Relaxed structures: BaAu3Ge

The amount of In in BaAu3Ge was varied, by putting it in place of one Au atom (site 1 of 3) in cells of 20 and 10 atoms. In each cell the atoms and the lattice relaxed.

BaAu3Ge (P4/nmm), relaxed in rVV10 (VASP):
{"group": "P4/nmm", "origin": 2, "cell": {"a": 6.624, "c": 5.657}, "sites": [["Au", "2c", 0.25, 0.25, 0.8263], ["Au", "4e", 0, 0, 0.5], ["Ba", "2a", 0.25, 0.75, 0], ["Ge", "2c", 0.25, 0.25, 0.2813]]}

BaAu3Ge (P4/nmm), relaxed in r2SCAN (our DFT code):
{"group": "P4/nmm", "origin": 2, "cell": {"a": 6.488, "c": 5.571}, "sites": [["Au", "2c", 0.25, 0.25, 0.8244], ["Au", "4e", 0, 0, 0.5], ["Ba", "2a", 0.25, 0.75, 0], ["Ge", "2c", 0.25, 0.25, 0.2816]]}

BaAu3Ge (P4/nmm), relaxed in HSE06 (our DFT code):
{"group": "P4/nmm", "origin": 2, "cell": {"a": 6.482, "c": 5.613}, "sites": [["Au", "2c", 0.25, 0.25, 0.8251], ["Au", "4e", 0, 0, 0.5], ["Ba", "2a", 0.25, 0.75, 0], ["Ge", "2c", 0.25, 0.25, 0.2829]]}

In substituting for Au (site 1 of 3) in BaAu3Ge (P4/nmm), 8.33% In, relaxed in PBEsol (our DFT code):
20
Lattice="-0.0003 6.4557 -5.5174 6.4557 -0.0003 -5.5174 -6.4558 0.0002 -5.5176" pbc="T T T"
Au -0.001 3.227 -12.052
Ba -3.228 3.291 -11.062
Ge 0 3.228 -9.531
Au -1.608 1.62 -8.285
Au 1.593 1.639 -8.281
Au -4.865 4.819 -8.281
Au -1.589 4.821 -8.281
Au 1.608 4.836 -8.285
Au 4.847 4.834 -8.285
Ge 3.227 -0.001 -7.137
Ge -3.228 0 -6.936
Au 0 3.228 -6.535
Ba -6.393 0 -5.545
Ba -0.063 0 -5.546
Ba -3.228 3.165 -5.546
Au -3.228 0 -4.441
In 3.228 0 -4.364
Ge 0 3.228 -4.014
Au -1.591 1.637 -2.763
Au 1.606 1.62 -2.767

In substituting for Au (site 1 of 3) in BaAu3Ge (P4/nmm), 8.33% In, relaxed in r2SCAN (our DFT code):
20
Lattice="0.0001 6.5591 -5.5439 6.5591 0.0001 -5.5439 -6.5592 -0.0002 -5.5441" pbc="T T T"
Au 0 3.279 -12.086
Ba -3.28 3.342 -11.117
Ge 0 3.279 -9.539
Au -1.637 1.643 -8.335
Au 1.616 1.665 -8.323
Au -4.944 4.894 -8.323
Au -1.614 4.895 -8.323
Au 1.637 4.916 -8.336
Au 4.922 4.916 -8.335
Ge 3.279 0 -7.214
Ge -3.28 0 -6.979
Au 0 3.279 -6.543
Ba -6.496 0 -5.573
Ba -0.063 0 -5.574
Ba -3.28 3.217 -5.574
Au -3.28 0 -4.477
In 3.28 0 -4.384
Ge 0 3.279 -3.995
Au 1.636 1.643 -2.792
Au -1.615 1.664 -2.779

In substituting for Au (site 1 of 3) in BaAu3Ge (P4/nmm), 8.33% In, relaxed in HSE06 (our DFT code):
20
Lattice="0.0001 6.5685 -5.5637 6.5685 0.0001 -5.5637 -6.5687 -0.0002 -5.564" pbc="T T T"
Au 0 3.284 -12.128
Ba -3.284 3.348 -11.154
Ge 0 3.284 -9.56
Au -1.643 1.641 -8.365
Au 1.618 1.668 -8.352
Au -4.952 4.901 -8.353
Au -1.616 4.902 -8.352
Au 1.643 4.927 -8.366
Au 4.926 4.926 -8.365
Ge 3.284 0 -7.26
Ge -3.284 0 -7.008
Au 0 3.284 -6.565
Ba -6.505 0 -5.59
Ba -0.063 0 -5.591
Ba -3.284 3.221 -5.591
Au -3.284 0 -4.496
In 3.285 0 -4.412
Ge 0 3.284 -3.996
Au 1.642 1.641 -2.802
Au -1.617 1.667 -2.789

In substituting for Au (site 1 of 3) in BaAu3Ge (P4/nmm), 16.7% In, relaxed in PBEsol (our DFT code):
10
Lattice="-0.0001 -0.0001 5.6065 6.4422 0.0001 0 0.0001 6.4422 0" pbc="T T T"
In 3.221 0 1.239
Ge 0 3.221 1.496
Au 1.585 1.637 2.792
Au 4.858 1.637 2.791
Au 1.584 4.805 2.792
Au 4.858 4.806 2.792
Ge 3.221 0 4.116
Au 0 3.221 4.572
Ba 0 0 5.524
Ba 3.221 3.221 5.524

In substituting for Au (site 1 of 3) in BaAu3Ge (P4/nmm), 16.7% In, relaxed in rVV10 (VASP):
10
Lattice="0.0003 0.0003 5.7656 6.654 -0.0008 0.0005 -0.0008 6.654 0.0005" pbc="T T T"
In 3.327 0 1.279
Ge -0.001 3.327 1.554
Au 1.638 1.69 2.861
Au 5.016 1.688 2.862
Au 1.637 4.965 2.862
Au 5.016 4.964 2.861
Ge 3.327 0 4.252
Au 0 3.327 4.729
Ba 0.001 0 5.668
Ba 3.327 3.328 5.668

In substituting for Au (site 1 of 3) in BaAu3Ge (P4/nmm), 16.7% In, relaxed in r2SCAN (our DFT code):
10
Lattice="-0.0003 -0.0003 5.6222 6.5517 0.0003 -0.0003 0.0003 6.5517 -0.0003" pbc="T T T"
In 3.276 0 1.251
Ge 0 3.276 1.54
Au 1.614 1.661 2.786
Au 4.937 1.661 2.785
Au 1.615 4.891 2.785
Au 4.937 4.891 2.785
Ge 3.276 0 4.124
Au 0 3.276 4.595
Ba -0.001 0 5.541
Ba 3.276 3.275 5.54

In substituting for Au (site 1 of 3) in BaAu3Ge (P4/nmm), 16.7% In, relaxed in HSE06 (our DFT code):
10
Lattice="-0.0006 -0.0006 5.6049 6.5797 0.0006 -0.0006 0.0006 6.5797 -0.0006" pbc="T T T"
In 3.289 0 1.227
Ge 0 3.29 1.562
Au 1.627 1.662 2.778
Au 4.953 1.663 2.776
Au 1.627 4.917 2.777
Au 4.953 4.917 2.777
Ge 3.289 0 4.093
Au 0.001 3.29 4.575
Ba 6.578 0.001 5.53
Ba 3.29 3.289 5.53
